Relaxed structures from a DFT study of the 180° domain wall on (10-10) in wurtzite Al0.546Sc0.454N

They can include metastable forms and reference structures, such as a clean host or a free molecule. Learned potentials proposed many of the starting structures, and made any amorphous part.

The alloy with the wall at one place (Al59N108Sc49), relaxed in r2SCAN+rVV10:
216
Lattice="9.8444 0 0 0 10.0096 0 -0.0915 1.6379 26.0273" pbc="T T T"
N 2.659 2.45 0.781
N 7.684 9.07 0.831
N 7.572 2.548 0.941
N 2.446 8.963 0.867
Sc 9.794 9.035 0.933
Al 4.582 2.385 0.953
Al 9.498 2.529 1.002
N 7.527 5.645 0.984
Al 9.512 5.704 1.033
Sc 4.8 5.783 1.046
Al 4.489 9.098 0.97
N 2.706 5.907 1.057
N 4.907 0.729 1.811
Sc 7.1 0.735 1.815
N 0.117 0.901 1.849
Sc 2.247 0.787 1.875
N 0.108 4.115 1.946
Sc 2.194 4.108 1.863
Al 7.046 4.053 1.916
N 5.13 3.898 1.956
Al 2.104 7.409 1.966
Sc 7.221 7.464 1.97
N 5.128 7.637 1.951
N 0.152 7.239 2.069
N 7.558 4.223 3.747
N 2.753 4.054 3.803
Al 4.634 4.07 3.783
Al 9.451 4.157 3.808
Al 4.583 7.444 3.759
N 2.685 7.563 3.768
N 2.534 0.64 3.938
N 7.427 0.583 3.925
Sc 4.707 0.681 3.892
Sc 9.572 0.684 3.871
Al 9.519 7.312 3.949
N 7.649 7.368 4.012
N 5.098 5.764 4.541
Al 7.016 5.759 4.726
N 0.023 2.548 4.766
N 5.016 2.545 4.84
Sc 7.164 2.481 4.848
N 0.125 5.685 4.829
Sc 2.233 5.756 4.769
N 5.189 8.882 4.765
Al 7.061 8.933 4.847
Al 2.105 9.041 4.818
Sc 2.174 2.433 4.859
N 0.209 8.894 4.878
N 2.624 9.142 6.649
Sc 4.81 5.663 6.712
N 7.427 5.677 6.678
Al 9.383 5.726 6.658
N 7.526 8.86 6.697
Al 9.448 8.898 6.691
N 2.728 5.558 6.752
Sc 4.731 9.005 6.756
Sc 4.568 2.442 6.876
Sc 9.672 2.447 6.86
N 7.594 2.533 6.859
N 2.336 2.364 6.988
N 0.043 7.304 7.544
Al 2.021 0.583 7.672
N 5.217 0.721 7.652
Sc 7.318 0.697 7.744
Al 2.014 4.136 7.699
N 0.072 4.294 7.74
Al 7.108 7.294 7.686
Sc 2.163 7.354 7.652
Al 7.125 4.085 7.773
N 0.026 10.464 7.761
N 5.219 4.072 7.881
N 5.161 7.317 7.863
N 2.093 4.178 9.533
Al 0.199 4.132 9.635
N 7.33 7.242 9.648
N 2.273 10.521 9.566
Al 0.283 0.613 9.676
Sc 4.98 0.735 9.651
Al 5.279 4.116 9.73
N 7.235 4.052 9.71
Al 5.326 7.281 9.716
Sc 9.787 7.385 9.662
N 2.061 7.486 9.669
N 7.09 0.868 9.796
N 9.68 2.369 10.317
Sc 2.525 2.431 10.458
Al 7.763 2.429 10.527
N 4.605 2.575 10.517
N 4.707 8.853 10.549
N 4.803 5.726 10.634
Sc 2.67 5.788 10.605
Al 2.732 8.951 10.557
Al 7.68 5.603 10.67
Sc 7.498 9.137 10.738
N 9.577 5.582 10.762
N 9.581 9.207 10.776
N 2.062 2.432 12.434
N 2.312 8.927 12.446
Sc 0.017 2.411 12.478
N 7.511 2.422 12.52
Sc 5.257 2.469 12.453
N 7.112 5.562 12.476
Al 5.21 5.677 12.506
Al 0.262 5.793 12.588
N 2.128 5.859 12.588
Al 0.337 9.004 12.561
Sc 4.955 9.063 12.609
N 7.044 9.233 12.742
N 4.634 4.15 13.405
N 4.528 0.871 13.457
Sc 2.545 4.085 13.517
Al 7.759 4.108 13.515
N 4.713 7.211 13.546
Al 2.757 7.348 13.472
Sc 7.507 7.355 13.503
N 9.59 7.432 13.458
Sc 2.473 10.777 13.501
N 9.671 4.224 13.573
N 9.732 10.573 13.613
Al 7.756 10.762 13.564
N 2.115 7.428 15.222
Al 0.254 7.416 15.309
Al 0.245 4.062 15.416
Sc 5.13 4.124 15.398
N 7.245 4.1 15.366
Al 5.173 7.335 15.406
Sc 5.054 10.828 15.425
N 7.167 10.926 15.353
N 7.092 7.25 15.507
Al 0.291 10.789 15.477
N 2.146 3.953 15.568
N 2.199 10.921 15.585
N 9.54 2.421 16.231
N 9.666 5.772 16.233
N 4.652 8.96 16.196
Al 7.653 2.482 16.312
Al 7.713 5.685 16.342
N 4.584 5.843 16.34
Sc 7.622 9.089 16.335
Sc 2.542 5.769 16.412
N -0.034 9.087 16.439
Sc 2.521 9.065 16.388
Al 2.711 2.454 16.546
N 4.596 2.503 16.573
N 7.147 2.506 18.207
N 7.216 5.621 18.187
Sc 0.146 2.355 18.29
Al 5.199 2.435 18.336
Sc 5.051 5.635 18.323
Sc 0.174 5.76 18.316
Sc 4.955 9.068 18.252
N 7.025 9.079 18.257
N 2.213 2.415 18.405
Al 0.35 9.061 18.401
N 2.312 9.037 18.536
N 2.333 5.707 18.55
Al 7.597 4.08 19.215
N 9.57 7.519 19.246
N 4.625 10.875 19.185
N 9.472 4.061 19.26
Sc 7.495 7.39 19.299
Sc 7.549 10.726 19.302
Al 2.706 10.802 19.315
N 4.652 3.882 19.413
Al 2.753 3.989 19.39
Al 2.756 7.363 19.441
N 4.701 7.361 19.357
N 9.666 10.591 19.376
N 7.117 4.2 21.091
Sc 0.15 4.016 21.225
N 2.244 3.989 21.233
Al 5.185 4.051 21.212
Al 0.313 10.72 21.23
N 2.296 10.797 21.227
Sc 4.965 10.764 21.218
Sc 0.121 7.409 21.286
N 2.269 7.371 21.296
Sc 5.119 7.367 21.34
N 7.027 10.592 21.28
N 7.289 7.402 21.441
N 9.492 2.241 22.086
Al 2.683 5.638 22.132
N 4.552 5.558 22.074
Al 2.782 2.443 22.225
Sc 7.419 2.384 22.205
Al 7.652 5.686 22.218
Al 2.646 9.093 22.158
N 4.494 9.08 22.201
Al 7.687 9.118 22.234
N 9.61 9.197 22.247
N 4.769 2.527 22.347
N 9.54 5.681 22.379
N 2.211 2.402 24.041
N 2.229 5.568 24.001
N 7.087 5.554 24.009
N 2.186 9.222 23.991
N 7.148 9.208 24.044
Sc 0.128 2.438 24.088
Sc 5.008 5.611 24.073
Al 0.28 9.105 24.063
Sc 5.052 9.178 24.137
Al 0.294 5.691 24.162
Al 5.205 2.405 24.251
N 7.149 2.406 24.31
Sc 7.54 7.363 24.945
N 9.593 10.636 24.929
Al 2.715 3.985 24.953
Sc 2.478 7.43 25.035
N 4.676 7.392 25.04
Al 7.69 10.73 25.002
Al 2.62 10.792 24.966
N 4.633 3.921 25.124
Al 7.613 4.102 25.075
N 9.54 4.219 25.142
N -0.056 7.412 25.079
N 4.523 10.898 25.134

The alloy with the wall at one place (Al59N108Sc49), relaxed in r2SCAN+rVV10:
216
Lattice="9.8444 0 0 0 10.0096 0 -0.0915 1.6379 26.0273" pbc="T T T"
N 2.664 2.446 0.786
N 7.689 9.068 0.838
N 7.577 2.547 0.947
N 2.449 8.962 0.872
Sc 9.798 9.03 0.941
Al 4.589 2.382 0.957
Al 9.503 2.529 1.008
N 7.533 5.643 0.988
Al 9.518 5.703 1.039
Al 4.494 9.098 0.973
Sc 4.804 5.78 1.051
N 2.711 5.905 1.062
N 4.919 0.727 1.813
Sc 7.113 0.733 1.824
Sc 2.247 0.785 1.878
N 0.116 0.899 1.856
Sc 2.2 4.105 1.867
Al 7.053 4.053 1.92
N 5.137 3.894 1.959
N 0.115 4.115 1.952
Al 2.111 7.407 1.971
Sc 7.224 7.46 1.975
N 5.131 7.636 1.95
N 0.16 7.235 2.079
N 7.57 4.224 3.748
N 2.762 4.053 3.804
Al 4.642 4.069 3.784
Al 9.461 4.155 3.814
Al 4.59 7.441 3.756
N 2.691 7.561 3.775
N 2.543 0.636 3.937
N 7.434 0.582 3.941
Sc 4.716 0.68 3.89
Sc 9.578 0.684 3.881
Al 9.526 7.31 3.959
N 7.659 7.366 4.012
N 5.12 5.763 4.529
Al 7.044 5.759 4.737
N 0.04 2.55 4.767
N 5.019 2.544 4.849
Sc 7.176 2.49 4.849
Sc 2.229 5.75 4.769
N 5.202 8.878 4.759
Al 2.104 9.042 4.821
Sc 2.187 2.429 4.862
N 0.124 5.68 4.851
N 0.208 8.893 4.887
Al 7.075 8.923 4.856
N 2.62 9.155 6.647
N 2.747 5.547 6.739
Sc 4.82 5.667 6.676
N 7.445 5.689 6.695
Al 9.419 5.73 6.699
N 7.531 8.83 6.713
Al 9.46 8.89 6.708
Sc 4.721 9.017 6.733
N 7.628 2.564 6.848
Sc 4.564 2.439 6.877
Sc 9.711 2.471 6.861
N 2.316 2.353 6.989
N 0.15 7.313 7.549
Sc 2.236 7.354 7.643
Al 1.987 0.576 7.72
N 5.241 0.719 7.652
Sc 7.301 0.706 7.682
Al 7.04 7.286 7.738
Al 2.067 4.13 7.751
Al 7.107 4.095 7.784
N 0.169 4.31 7.833
N 0.016 10.485 7.765
N 5.251 4.085 7.857
N 5.092 7.324 7.873
N 2.769 4.093 9.461
N 2.579 10.501 9.521
Sc 4.709 0.619 9.597
Al 4.631 4.125 9.596
N 7.567 4.08 9.647
N 7.581 7.17 9.562
Sc 9.64 7.288 9.612
Al 9.465 0.716 9.661
N 7.548 0.834 9.735
Al 9.464 4.095 9.654
Al 4.569 7.348 9.678
N 2.577 7.482 9.682
N 0.101 2.396 10.391
Sc 2.187 2.355 10.379
N 5.125 2.5 10.397
Al 7.039 2.467 10.535
N 5.033 5.725 10.636
Al 7 5.652 10.568
N 5.19 8.864 10.558
Al 2.034 9.047 10.599
Sc 7.244 9.003 10.623
N 0.213 5.553 10.712
Sc 2.289 5.689 10.651
N 0.052 9.158 10.698
N 2.588 2.425 12.386
Sc 4.723 2.466 12.387
N 7.588 5.545 12.381
N 2.542 8.925 12.418
N 7.346 2.428 12.49
Sc 9.549 2.395 12.505
Al 9.475 5.634 12.496
Sc 4.664 8.903 12.535
Al 4.62 5.802 12.559
N 2.736 5.899 12.643
Al 9.479 9.145 12.597
N 7.555 9.236 12.679
Al 7.009 4.083 13.416
N 5.04 4.196 13.403
N -0.047 7.384 13.389
Al 1.969 7.414 13.375
N 4.957 10.735 13.427
Sc 2.3 4.109 13.529
N 0.172 4.152 13.522
Sc 7.338 7.316 13.503
Sc 2.327 10.715 13.463
Al 6.949 10.825 13.477
N 5.242 7.237 13.556
N 0.196 10.655 13.569
N 2.022 7.441 15.231
Al 0.242 4.053 15.405
N 7.204 4.116 15.352
Al 0.15 7.412 15.368
Al 5.266 7.363 15.428
Al 0.331 10.819 15.449
N 7.074 10.948 15.358
Sc 5.076 4.147 15.462
Sc 4.954 10.815 15.488
N 2.191 3.969 15.6
N 7.231 7.295 15.569
N 2.293 10.925 15.576
N 9.534 2.42 16.211
N 9.655 5.732 16.239
N 4.636 8.935 16.226
Al 7.631 2.489 16.275
N 4.594 5.9 16.343
Sc 7.634 9.165 16.343
Al 7.713 5.666 16.354
Sc 2.547 5.811 16.397
Sc 2.506 9.045 16.39
N -0.035 9.141 16.437
Al 2.716 2.466 16.579
N 4.585 2.521 16.614
N 7.159 2.507 18.204
N 7.199 5.615 18.195
Sc 0.122 2.357 18.288
Sc 5.037 5.645 18.336
Sc 0.187 5.751 18.319
Sc 4.953 9.069 18.272
N 7.022 9.094 18.271
N 2.191 2.415 18.419
Al 5.21 2.441 18.357
Al 0.346 9.076 18.409
N 2.343 5.711 18.545
N 2.304 9.042 18.542
Al 7.594 4.082 19.221
N 9.574 7.519 19.232
N 4.621 10.881 19.196
N 9.47 4.064 19.266
Sc 7.499 7.393 19.287
Sc 7.544 10.732 19.318
Al 2.7 10.806 19.323
N 4.65 3.886 19.425
Al 2.75 3.989 19.395
Al 2.751 7.367 19.449
N 4.694 7.364 19.372
N 9.661 10.599 19.389
N 7.117 4.199 21.098
Sc 0.149 4.016 21.232
N 2.243 3.993 21.238
Al 5.184 4.055 21.222
Al 0.314 10.724 21.24
N 2.295 10.799 21.235
Sc 4.961 10.766 21.23
Sc 0.113 7.411 21.284
N 2.261 7.372 21.301
Sc 5.129 7.369 21.349
N 7.022 10.595 21.294
N 7.3 7.403 21.436
N 9.492 2.243 22.096
Al 2.682 5.642 22.137
N 4.552 5.563 22.08
Al 2.781 2.447 22.232
Sc 7.418 2.386 22.216
Al 7.655 5.687 22.221
Al 2.644 9.091 22.164
N 4.492 9.078 22.207
Al 7.689 9.12 22.24
N 9.611 9.198 22.252
N 4.768 2.531 22.355
N 9.543 5.683 22.382
N 2.212 2.402 24.048
N 2.231 5.569 24.006
N 7.09 5.554 24.012
N 2.187 9.221 23.997
Sc 0.13 2.438 24.097
Sc 5.01 5.611 24.078
Al 0.281 9.104 24.068
Sc 5.054 9.177 24.143
N 7.151 9.206 24.05
Al 0.297 5.692 24.166
Al 5.207 2.405 24.258
N 7.151 2.406 24.319
N 9.596 10.634 24.936
Al 2.718 3.985 24.958
Sc 2.48 7.43 25.041
N 4.679 7.391 25.045
Sc 7.545 7.361 24.951
Al 7.693 10.728 25.009
Al 2.622 10.791 24.971
N 4.636 3.921 25.128
Al 7.616 4.102 25.081
N 9.543 4.221 25.147
N -0.053 7.412 25.085
N 4.525 10.897 25.138

The alloy with the wall at one place (Al59N108Sc49), relaxed in r2SCAN+rVV10:
216
Lattice="9.8444 0 0 0 10.0096 0 -0.0915 1.6379 26.0273" pbc="T T T"
N 2.652 2.446 0.784
N 7.679 9.068 0.842
N 2.437 8.96 0.87
Sc 9.789 9.03 0.942
Al 4.577 2.381 0.955
N 7.567 2.545 0.951
Al 9.493 2.526 1.009
N 7.523 5.641 0.993
Al 9.509 5.701 1.041
Sc 4.793 5.779 1.049
Al 4.482 9.096 0.972
N 2.701 5.904 1.061
N 4.908 0.726 1.811
Sc 7.103 0.733 1.827
Sc 2.239 0.784 1.878
N 0.109 0.898 1.858
Sc 2.192 4.104 1.869
Al 7.044 4.051 1.923
N 5.121 7.634 1.949
N 5.127 3.893 1.959
N 0.107 4.113 1.952
Al 2.103 7.406 1.971
Sc 7.214 7.459 1.977
N 0.153 7.234 2.078
N 2.756 4.056 3.806
Al 4.636 4.071 3.785
N 7.565 4.225 3.75
Al 9.456 4.157 3.815
Al 4.584 7.442 3.756
N 2.686 7.563 3.774
N 2.538 0.639 3.936
N 7.429 0.586 3.942
Sc 4.71 0.683 3.89
Sc 9.573 0.687 3.883
Al 9.522 7.312 3.958
N 7.655 7.369 4.012
N 5.116 5.765 4.531
Al 7.04 5.761 4.737
N 5.015 2.547 4.849
N 0.036 2.553 4.77
N 0.121 5.682 4.85
Sc 2.227 5.753 4.772
N 5.198 8.881 4.758
Al 2.102 9.044 4.821
Sc 2.182 2.431 4.863
Sc 7.173 2.493 4.853
N 0.206 8.896 4.885
Al 7.072 8.926 4.855
N 2.622 9.161 6.646
N 2.75 5.552 6.742
Sc 4.821 5.671 6.679
N 7.444 5.695 6.694
Al 9.42 5.737 6.697
N 7.532 8.836 6.71
Al 9.462 8.894 6.705
Sc 4.723 9.026 6.732
Sc 4.561 2.445 6.876
Sc 9.714 2.478 6.866
N 7.631 2.57 6.851
N 2.316 2.36 6.99
N 0.159 7.318 7.544
Sc 2.245 7.361 7.647
Al 1.99 0.582 7.722
N 5.246 0.729 7.651
Sc 7.307 0.712 7.683
Al 7.04 7.294 7.734
Al 2.069 4.137 7.755
Al 7.11 4.102 7.787
N 0.171 4.321 7.832
N 0.019 10.486 7.764
N 5.253 4.087 7.862
N 5.09 7.333 7.873
N 2.773 4.099 9.464
N 2.59 10.509 9.521
Sc 4.721 0.632 9.596
Al 4.635 4.131 9.6
N 7.59 7.181 9.551
Sc 9.651 7.293 9.605
Al 9.473 0.718 9.656
N 7.553 0.842 9.738
N 7.571 4.09 9.652
Al 9.47 4.106 9.651
Al 4.571 7.361 9.68
N 2.583 7.492 9.691
N 0.124 2.403 10.361
Sc 2.208 2.361 10.389
N 5.117 2.509 10.423
Al 7.037 2.477 10.541
N 5.036 5.735 10.626
Al 7.007 5.67 10.563
N 5.202 8.878 10.556
Sc 7.261 9.004 10.625
Al 2.044 9.059 10.606
N 0.221 5.562 10.718
Sc 2.296 5.694 10.66
N 0.061 9.156 10.7
N 2.553 2.436 12.42
Sc 4.713 2.485 12.421
N 7.604 5.606 12.373
N 2.555 8.966 12.427
N 7.404 2.442 12.469
Sc 9.548 2.406 12.454
Al 9.488 5.691 12.504
Al 4.624 5.785 12.539
Sc 4.678 8.982 12.522
Al 9.503 9.107 12.605
N 2.734 5.862 12.659
N 7.58 9.206 12.681
Al 7.073 4.102 13.404
N 5.17 4.217 13.371
Al 2.047 7.425 13.419
N 0.067 4.163 13.533
N 5.191 7.269 13.52
Sc 7.243 7.319 13.515
N 0.082 7.394 13.457
Sc 2.215 10.729 13.507
N 5.112 10.777 13.452
Al 7.039 10.837 13.477
Sc 2.16 4.111 13.559
N 0.134 10.664 13.562
N 2.655 7.488 15.198
Al 4.569 7.418 15.275
N 7.529 10.952 15.337
Sc 4.788 4.064 15.39
N 7.472 4.126 15.365
Al 9.438 4.133 15.364
Al 9.566 7.341 15.413
Al 9.457 10.816 15.375
N 2.73 3.929 15.529
N 7.693 7.213 15.518
Sc 4.743 10.829 15.475
N 2.653 10.905 15.542
N 0.113 2.463 16.188
N 0.272 5.714 16.199
N 5.047 8.956 16.199
Sc 2.396 5.751 16.349
N 4.985 5.892 16.296
Sc 7.254 9.055 16.324
Al 2.066 2.44 16.419
Al 7.137 2.498 16.377
Al 6.978 5.728 16.356
N 0.007 9.119 16.402
Sc 2.203 9.116 16.364
N 5.261 2.48 16.56
N 7.118 5.588 18.23
Sc -0.012 2.361 18.31
N 7.294 2.469 18.332
Sc 0.168 5.751 18.276
N 6.979 9.043 18.319
Sc 4.889 9.053 18.258
N 2.127 2.403 18.356
Al 5.262 2.41 18.397
Sc 4.926 5.623 18.368
Al 0.285 9.057 18.405
N 2.386 5.69 18.51
N 2.281 9.033 18.505
N 9.552 7.497 19.227
N 4.584 10.875 19.174
Al 7.595 4.101 19.269
N 9.469 4.108 19.287
Sc 7.467 7.353 19.302
Al 2.659 10.817 19.277
N 4.624 3.836 19.423
Al 2.713 3.942 19.357
Al 2.713 7.36 19.436
N 4.646 7.359 19.376
N 9.647 10.567 19.403
Sc 7.546 10.659 19.365
N 7.09 4.202 21.121
Sc 0.141 4.017 21.243
N 2.229 3.981 21.22
Al 5.156 4.04 21.223
Al 0.304 10.712 21.243
N 2.28 10.793 21.216
Sc 4.922 10.757 21.218
Sc 0.085 7.399 21.28
N 2.23 7.363 21.289
Sc 5.103 7.365 21.345
N 6.983 10.579 21.325
N 7.276 7.395 21.451
N 9.473 2.234 22.089
Al 2.662 5.633 22.125
N 4.53 5.556 22.072
Al 2.76 2.439 22.225
Sc 7.398 2.377 22.215
Al 7.634 5.681 22.237
Al 2.618 9.083 22.156
N 4.465 9.071 22.205
Al 7.668 9.108 22.256
N 9.592 9.188 22.256
N 4.745 2.519 22.354
N 9.522 5.68 22.393
N 2.194 2.396 24.043
N 7.069 5.549 24.024
N 2.217 5.563 24
N 2.17 9.216 23.994
Sc 0.111 2.431 24.093
Sc 4.989 5.606 24.074
Al 0.265 9.096 24.071
Sc 5.037 9.171 24.139
N 7.134 9.197 24.064
Al 0.283 5.687 24.171
Al 5.19 2.398 24.255
N 7.136 2.4 24.32
N 9.581 10.629 24.937
Al 2.701 3.979 24.955
Sc 2.466 7.425 25.039
N 4.663 7.386 25.043
Sc 7.528 7.354 24.958
Al 7.678 10.723 25.014
Al 2.606 10.786 24.968
N 4.619 3.916 25.125
Al 7.601 4.096 25.085
N 9.53 4.213 25.148
N -0.065 7.406 25.089
N 4.509 10.891 25.136
